Relaxed structures: P42/mnm Ti2N(210) on I41/amd TaBO4(100)

2 cells of Ti2N(210) on 2 of TaBO4(100), with [001] along [010]; the film is strained by +2.6% and −0.5% in the plane and −0.5% along its normal. The learned potential PET-MAD placed the film on the substrate, for up to three pairs of terminations. DFT then relaxed up to 6 Å on each side of the interface, with the rest of the substrate held and the rest of the film rigid, and the same atoms of each slab alone.

The interface (24 B, 24 N, 96 O, 24 Ta and 48 Ti atoms), relaxed in r2SCAN+rVV10:
216
Lattice="0 6.2031 0 -10.9728 0 0 0 0 44.8" pbc="T T F"
O -5.777 0 7.09
O -0.29 0 7.09
O -6.567 3.1 7.089
O -1.08 3.1 7.089
O -7.854 1.083 8.04
O -2.368 1.083 8.04
O -9.975 2.015 8.038
O -4.489 2.015 8.038
B -5.508 3.099 8.046
B -0.021 3.099 8.046
O -9.976 4.185 8.036
O -4.489 4.185 8.036
O -7.853 5.117 8.039
O -2.366 5.117 8.039
B -6.835 6.201 8.047
B -1.348 6.201 8.047
Ta -8.14 3.101 8.221
Ta -2.653 3.101 8.221
Ta -9.689 6.201 8.222
Ta -4.203 6.201 8.222
O -6.396 3.1 9.322
O -0.909 3.1 9.322
O -5.947 6.202 9.321
O -0.46 6.202 9.321
O -8.626 3.103 10.173
O -3.14 3.103 10.173
O -9.203 6.202 10.174
O -3.717 6.202 10.174
Ta -5.496 0 11.29
Ta -0.01 0 11.29
O -7.279 1.11 11.298
O -1.793 1.11 11.298
O -10.55 1.991 11.3
O -5.064 1.991 11.3
B -9.596 3.101 11.294
Ta -6.847 3.101 11.289
B -4.11 3.101 11.294
Ta -1.361 3.101 11.289
O -10.551 4.211 11.299
O -5.064 4.211 11.299
O -7.28 5.092 11.298
O -1.793 5.092 11.298
B -8.233 6.202 11.294
B -2.747 6.202 11.294
O -9.191 0 12.401
O -3.704 0 12.401
O -8.64 3.102 12.401
O -3.154 3.102 12.401
O -5.897 0 13.282
O -0.411 0 13.282
O -6.447 3.102 13.282
O -0.961 3.102 13.282
Ta -9.601 0 14.392
B -6.858 0 14.392
Ta -4.115 0 14.392
B -1.372 0 14.392
O -7.819 1.111 14.392
O -2.333 1.111 14.392
O -10.012 1.991 14.392
O -4.526 1.991 14.392
Ta -8.23 3.102 14.392
B -5.486 3.102 14.392
Ta -2.743 3.102 14.392
B 0 3.102 14.392
O -10.012 4.212 14.392
O -4.526 4.212 14.392
O -7.819 5.093 14.392
O -2.333 5.093 14.392
O -5.897 0 15.503
O -0.411 0 15.503
O -6.447 3.102 15.503
O -0.961 3.102 15.503
O -9.191 0 16.383
O -3.704 0 16.383
O -8.64 3.102 16.383
O -3.154 3.102 16.383
B -8.23 0 17.494
Ta -5.486 0 17.494
B -2.743 0 17.494
Ta 0 0 17.494
O -7.269 1.111 17.494
O -1.782 1.111 17.494
O -10.562 1.991 17.494
O -5.076 1.991 17.494
B -9.601 3.102 17.494
Ta -6.858 3.102 17.494
B -4.115 3.102 17.494
Ta -1.372 3.102 17.494
O -10.562 4.212 17.494
O -5.076 4.212 17.494
O -7.269 5.093 17.494
O -1.782 5.093 17.494
O -9.191 0 18.604
O -3.704 0 18.604
O -8.64 3.102 18.604
O -3.154 3.102 18.604
O -5.897 0 19.485
O -0.411 0 19.485
O -6.447 3.102 19.485
O -0.961 3.102 19.485
Ta -9.614 0 20.604
B -6.867 0 20.594
Ta -4.118 0 20.587
B -1.366 0 20.611
O -7.828 1.108 20.598
O -2.333 1.105 20.602
O -10.012 1.992 20.592
O -4.515 1.99 20.597
Ta -8.224 3.102 20.578
B -5.473 3.102 20.585
Ta -2.724 3.102 20.609
B -0.007 3.102 20.606
O -10.011 4.212 20.592
O -4.515 4.214 20.597
O -7.828 5.095 20.598
O -2.333 5.098 20.602
O -5.938 0 21.715
O -0.414 0 21.729
O -6.415 3.102 21.684
O -0.962 3.102 21.699
O -9.182 0 22.633
O -3.682 0 22.602
O -8.649 3.102 22.566
O -3.141 3.101 22.632
B -9.611 3.101 23.644
B -8.284 0 23.729
Ta -5.448 0 23.704
B -2.75 0 23.658
O -10.549 1.982 23.695
O -5.063 1.983 23.736
Ta -6.9 3.102 23.674
B -4.127 3.102 23.675
O -10.549 4.221 23.697
O -5.064 4.22 23.736
Ta -0.008 0 23.785
O -1.807 1.103 23.756
Ta -1.343 3.101 23.765
O -1.807 5.1 23.755
O -7.298 1.093 23.897
O -7.298 5.111 23.898
O -8.739 3.101 24.798
O -9.218 0 24.92
O -3.581 0 24.903
O -3.245 3.101 24.922
Ti -2.118 1.522 25.923
Ti -2.118 4.679 25.923
N -0.739 3.1 25.965
Ti -7.357 6.201 26.039
N -0.638 6.202 25.951
Ti -7.611 3.1 26.347
Ti -10.227 1.568 26.464
Ti -4.688 3.101 26.484
Ti -10.227 4.633 26.463
Ti -4.585 6.202 26.611
N -8.281 1.481 27.271
N -8.281 4.72 27.27
Ti -1.111 3.1 28.118
Ti -1.093 6.202 28.105
Ti -6.356 1.54 28.196
Ti -6.356 4.661 28.196
N -4.947 3.1 28.473
Ti -8.835 3.102 28.64
Ti -8.81 6.202 28.604
N -4.935 6.202 28.551
Ti -3.57 1.575 28.767
Ti -3.57 4.626 28.767
N -1.625 1.545 29.471
N -1.625 4.655 29.471
Ti -10.681 1.542 30.194
Ti -10.681 4.659 30.194
Ti -5.497 3.1 30.431
Ti -5.496 6.202 30.453
N -9.312 0 30.614
N -9.321 3.102 30.624
Ti -2.109 3.099 30.806
Ti -2.107 6.201 30.804
Ti -7.968 1.553 31.068
Ti -7.968 4.655 31.068
N -6.013 1.55 31.716
N -6.013 4.651 31.716
Ti -4.056 1.543 32.364
Ti -4.056 4.645 32.364
Ti -9.957 3.099 32.57
Ti -9.957 6.201 32.57
N -2.719 3.099 32.813
N -2.719 6.2 32.813
Ti -6.521 3.099 33.038
Ti -6.521 6.2 33.038
Ti -1.367 1.548 33.19
Ti -1.367 4.65 33.19
N -10.394 1.548 33.862
N -10.394 4.65 33.862
Ti -8.469 1.548 34.664
Ti -8.469 4.649 34.664
Ti -3.241 3.097 34.786
Ti -3.241 6.198 34.786
N -7.076 3.098 35.043
N -7.076 6.2 35.043
Ti -10.928 3.098 35.159
Ti -10.928 6.2 35.159
Ti -5.643 1.545 35.273
Ti -5.643 4.647 35.273
N -3.751 1.547 36.145
N -3.751 4.649 36.145
Ti -1.761 1.546 36.76
Ti -1.761 4.647 36.76
Ti -7.281 3.097 37.103
Ti -7.281 6.199 37.103
Ti -4.286 3.097 37.311
N -0.369 3.098 37.25
Ti -4.286 6.199 37.311
N -0.369 6.199 37.25
Ti -10.05 1.548 37.351
Ti -10.05 4.65 37.351
N -8.182 1.546 37.766
N -8.182 4.647 37.766

The strained slab of P42/mnm Ti2N(210) alone (24 N and 48 Ti atoms), relaxed in r2SCAN+rVV10:
72
Lattice="0 6.2031 0 -10.9728 0 0 0 0 25.6" pbc="T T F"
Ti -1.913 1.549 6.894
Ti -1.913 4.65 6.894
Ti -7.624 3.1 6.985
N -0.6 3.1 6.992
Ti -7.624 6.202 6.985
N -0.6 6.201 6.992
Ti -4.446 3.099 7.335
Ti -4.446 6.201 7.335
Ti -10.167 1.549 7.44
Ti -10.167 4.651 7.44
N -8.171 1.549 8.141
N -8.171 4.651 8.141
Ti -6.215 1.549 8.927
Ti -6.215 4.65 8.927
Ti -0.994 3.099 9.085
Ti -0.994 6.201 9.085
N -4.819 3.099 9.295
N -4.819 6.201 9.295
Ti -8.651 3.1 9.492
Ti -8.651 6.202 9.492
Ti -3.453 1.548 9.625
Ti -3.453 4.65 9.625
N -1.521 1.548 10.4
N -1.521 4.649 10.4
Ti -10.553 1.549 11.087
Ti -10.553 4.65 11.087
Ti -5.404 3.099 11.261
Ti -5.404 6.201 11.261
N -9.191 -0.001 11.482
N -9.191 3.101 11.482
Ti -2.004 3.098 11.699
Ti -2.004 6.2 11.699
Ti -7.85 1.552 11.937
Ti -7.85 4.654 11.937
N -5.895 1.549 12.584
N -5.895 4.65 12.584
Ti -3.938 1.542 13.232
Ti -3.938 4.644 13.232
Ti -9.839 3.098 13.439
Ti -9.839 6.2 13.439
N -2.601 3.098 13.682
N -2.601 6.199 13.682
Ti -6.403 3.098 13.907
Ti -6.403 6.199 13.907
Ti -1.249 1.547 14.059
Ti -1.249 4.649 14.059
N -10.276 1.547 14.731
N -10.276 4.649 14.731
Ti -8.351 1.547 15.533
Ti -8.351 4.648 15.533
Ti -3.123 3.096 15.655
Ti -3.123 6.197 15.655
N -6.958 3.097 15.912
N -6.958 6.199 15.912
Ti -10.81 3.097 16.028
Ti -10.81 6.199 16.028
Ti -5.526 1.544 16.141
Ti -5.526 4.646 16.141
N -3.633 1.546 17.014
N -3.633 4.647 17.014
Ti -1.643 1.545 17.629
Ti -1.643 4.646 17.629
Ti -7.164 3.096 17.972
Ti -7.164 6.198 17.972
N -0.251 3.097 18.119
N -0.251 6.198 18.119
Ti -9.932 1.547 18.22
Ti -4.168 3.096 18.179
Ti -9.932 4.649 18.22
Ti -4.168 6.197 18.179
N -8.064 1.545 18.635
N -8.064 4.646 18.635

The interface (24 B, 24 N, 96 O, 24 Ta and 48 Ti atoms), relaxed in r2SCAN+rVV10:
216
Lattice="0 6.2031 0 -10.9728 0 0 0 0 44.8" pbc="T T F"
O -5.777 0 7.053
O -0.29 0 7.053
O -6.567 3.1 7.052
O -1.08 3.1 7.052
O -7.854 1.083 8.004
O -2.368 1.083 8.004
O -9.975 2.015 8.001
O -4.489 2.015 8.001
B -5.508 3.099 8.009
B -0.021 3.099 8.009
O -9.976 4.185 7.999
O -4.489 4.185 7.999
O -7.853 5.117 8.003
O -2.366 5.117 8.003
B -6.835 6.201 8.011
B -1.348 6.201 8.011
Ta -8.14 3.101 8.185
Ta -2.653 3.101 8.185
Ta -9.689 6.201 8.185
Ta -4.203 6.201 8.185
O -6.396 3.1 9.285
O -0.909 3.1 9.285
O -5.947 6.202 9.284
O -0.46 6.202 9.284
O -8.626 3.103 10.137
O -3.14 3.103 10.137
O -9.203 6.202 10.138
O -3.717 6.202 10.138
Ta -5.496 0 11.253
Ta -0.01 0 11.253
O -7.279 1.11 11.261
O -1.793 1.11 11.261
O -10.55 1.991 11.263
O -5.064 1.991 11.263
B -9.596 3.101 11.257
Ta -6.847 3.101 11.253
B -4.11 3.101 11.257
Ta -1.361 3.101 11.253
O -10.551 4.211 11.262
O -5.064 4.211 11.262
O -7.28 5.092 11.262
O -1.793 5.092 11.262
B -8.233 6.202 11.257
B -2.747 6.202 11.257
O -9.191 0 12.365
O -3.704 0 12.365
O -8.64 3.102 12.365
O -3.154 3.102 12.365
O -5.897 0 13.245
O -0.411 0 13.245
O -6.447 3.102 13.245
O -0.961 3.102 13.245
Ta -9.601 0 14.356
B -6.858 0 14.356
Ta -4.115 0 14.356
B -1.372 0 14.356
O -7.819 1.111 14.356
O -2.333 1.111 14.356
O -10.012 1.991 14.356
O -4.526 1.991 14.356
Ta -8.23 3.102 14.356
B -5.486 3.102 14.356
Ta -2.743 3.102 14.356
B 0 3.102 14.356
O -10.012 4.212 14.356
O -4.526 4.212 14.356
O -7.819 5.093 14.356
O -2.333 5.093 14.356
O -5.897 0 15.466
O -0.411 0 15.466
O -6.447 3.102 15.466
O -0.961 3.102 15.466
O -9.191 0 16.347
O -3.704 0 16.347
O -8.64 3.102 16.347
O -3.154 3.102 16.347
B -8.23 0 17.457
Ta -5.486 0 17.457
B -2.743 0 17.457
Ta 0 0 17.457
O -7.269 1.111 17.457
O -1.782 1.111 17.457
O -10.562 1.991 17.457
O -5.076 1.991 17.457
B -9.601 3.102 17.457
Ta -6.858 3.102 17.457
B -4.115 3.102 17.457
Ta -1.372 3.102 17.457
O -10.562 4.212 17.457
O -5.076 4.212 17.457
O -7.269 5.093 17.457
O -1.782 5.093 17.457
O -9.191 0 18.568
O -3.704 0 18.568
O -8.64 3.102 18.568
O -3.154 3.102 18.568
O -5.897 0 19.448
O -0.411 0 19.448
O -6.447 3.102 19.448
O -0.961 3.102 19.448
Ta -9.617 0 20.549
B -6.864 0 20.544
O -7.812 1.113 20.54
Ta -8.231 3.102 20.525
O -7.812 5.09 20.54
Ta -4.107 0 20.564
B -1.369 0 20.574
O -2.339 1.107 20.567
O -10.024 1.992 20.551
O -4.519 1.994 20.579
B -5.478 3.102 20.559
Ta -2.736 3.101 20.589
B -0.013 3.102 20.571
O -10.024 4.211 20.551
O -4.519 4.21 20.578
O -2.339 5.096 20.566
O -5.889 0 21.665
O -0.439 0 21.688
O -6.43 3.101 21.673
O -0.992 3.101 21.68
O -9.171 0 22.475
O -8.639 3.101 22.465
O -3.681 0 22.613
O -3.154 3.101 22.659
O -10.571 1.982 23.541
B -9.623 3.101 23.527
O -10.571 4.22 23.542
B -8.203 0 23.558
Ta -5.472 0 23.647
O -7.251 1.11 23.622
Ta -6.9 3.101 23.623
O -7.251 5.093 23.623
Ta -10.948 0 23.7
O -5.094 1.99 23.729
B -4.123 3.102 23.738
O -5.094 4.213 23.731
O -1.805 1.116 23.805
Ta -1.361 3.101 23.768
O -1.804 5.086 23.805
B -2.754 6.202 23.763
O -9.129 0 24.635
O -8.7 3.101 24.639
O -3.749 0 24.888
O -3.35 3.101 24.977
N -0.625 3.1 25.726
N -0.306 6.202 25.825
Ti -4.189 1.554 26.361
Ti -4.19 4.646 26.361
Ti -9.37 3.1 26.454
Ti -9.361 6.202 26.506
N -8.071 1.549 26.793
N -8.071 4.651 26.793
Ti -0.939 1.551 26.858
Ti -0.939 4.65 26.858
Ti -6.695 6.201 27.119
Ti -6.726 3.1 27.186
N -4.686 3.101 27.697
N -4.688 6.202 27.685
Ti -2.791 6.202 28.53
Ti -2.797 3.1 28.559
Ti -8.628 1.553 28.764
Ti -8.628 4.646 28.764
N -1.429 1.545 28.907
N -1.429 4.654 28.907
Ti -5.163 1.546 29.075
Ti -5.163 4.656 29.075
Ti -0.093 3.099 29.328
Ti -0.099 6.201 29.365
N -9.111 3.099 30.052
N -9.105 6.2 30.054
Ti -7.12 3.1 30.665
Ti -7.12 6.202 30.661
Ti -2.052 1.551 30.88
Ti -2.052 4.65 30.88
N -5.78 1.552 31.076
N -5.78 4.652 31.076
Ti -9.532 1.547 31.35
Ti -9.532 4.648 31.35
Ti -4.462 0.003 31.557
Ti -4.462 3.104 31.557
N -2.507 3.101 32.204
N -2.507 6.202 32.204
Ti -0.55 3.094 32.852
Ti -0.55 6.196 32.852
Ti -6.451 1.549 33.059
Ti -6.451 4.65 33.059
N -10.195 1.545 33.297
N -10.195 4.647 33.297
Ti -3.004 1.548 33.513
Ti -3.004 4.649 33.513
Ti -8.842 3.097 33.691
Ti -8.842 6.198 33.691
N -6.891 3.098 34.35
N -6.891 6.199 34.35
Ti -4.962 3.097 35.17
Ti -4.962 6.199 35.17
Ti -10.715 1.544 35.289
Ti -10.715 4.646 35.289
N -3.581 1.546 35.475
N -3.581 4.648 35.475
Ti -7.426 1.545 35.645
Ti -7.426 4.647 35.645
Ti -2.18 3.095 35.795
Ti -2.18 6.197 35.795
N -0.264 3.096 36.652
N -0.264 6.197 36.652
Ti -9.208 3.093 37.258
Ti -9.208 6.194 37.258
Ti -3.848 1.543 37.488
Ti -3.848 4.645 37.488
N -7.781 1.542 37.738
N -7.781 4.644 37.738
Ti -0.824 1.544 37.81
Ti -6.464 3.093 37.814
Ti -0.824 4.646 37.81
Ti -6.464 6.195 37.814

The strained slab of P42/mnm Ti2N(210) alone (24 N and 48 Ti atoms), relaxed in r2SCAN+rVV10:
72
Lattice="0 6.2031 0 -10.9728 0 0 0 0 25.6" pbc="T T F"
N -0.321 3.097 6.95
N -0.322 6.199 6.957
Ti -9.431 3.098 7.303
Ti -9.431 6.199 7.303
N -8.136 1.548 7.416
Ti -4.222 1.547 7.44
N -8.136 4.648 7.416
Ti -4.222 4.649 7.44
Ti -1.19 1.548 7.629
Ti -1.19 4.647 7.629
Ti -6.748 3.098 7.906
Ti -6.748 6.199 7.906
N -4.78 3.098 8.599
N -4.78 6.2 8.6
Ti -2.864 3.098 9.431
Ti -2.864 6.199 9.431
Ti -8.558 1.546 9.533
Ti -8.558 4.648 9.533
N -1.44 1.547 9.672
N -1.44 4.648 9.672
Ti -5.271 1.548 9.945
Ti -5.271 4.649 9.945
Ti -0.072 3.097 10.087
Ti -0.071 6.199 10.082
N -9.103 3.096 10.839
N -9.103 6.198 10.839
Ti -7.168 3.098 11.523
Ti -7.168 6.199 11.523
Ti -2.018 1.547 11.683
Ti -2.018 4.648 11.683
N -5.806 1.548 11.922
N -5.806 4.65 11.922
Ti -9.546 1.544 12.158
Ti -9.546 4.646 12.158
Ti -4.476 0 12.366
Ti -4.476 3.102 12.366
N -2.521 3.098 13.013
N -2.521 6.2 13.013
Ti -0.564 3.092 13.661
Ti -0.564 6.193 13.661
Ti -6.465 1.546 13.868
Ti -6.465 4.648 13.868
N -10.209 1.543 14.105
N -10.209 4.644 14.105
Ti -3.018 1.546 14.322
Ti -3.018 4.647 14.322
Ti -8.856 3.094 14.5
Ti -8.856 6.196 14.5
N -6.905 3.095 15.159
N -6.905 6.197 15.159
Ti -4.976 3.095 15.979
Ti -4.976 6.196 15.979
Ti -10.729 1.542 16.098
Ti -10.729 4.643 16.098
N -3.595 1.544 16.284
N -3.595 4.646 16.284
Ti -7.44 1.543 16.454
Ti -7.44 4.644 16.454
Ti -2.194 3.093 16.604
Ti -2.194 6.194 16.604
N -0.278 3.093 17.46
N -0.278 6.195 17.46
Ti -9.222 3.09 18.067
Ti -9.222 6.192 18.067
Ti -3.862 1.541 18.297
Ti -3.862 4.642 18.297
N -7.795 1.54 18.547
N -7.795 4.641 18.547
Ti -0.838 1.542 18.619
Ti -6.478 3.091 18.622
Ti -0.838 4.643 18.619
Ti -6.478 6.192 18.622
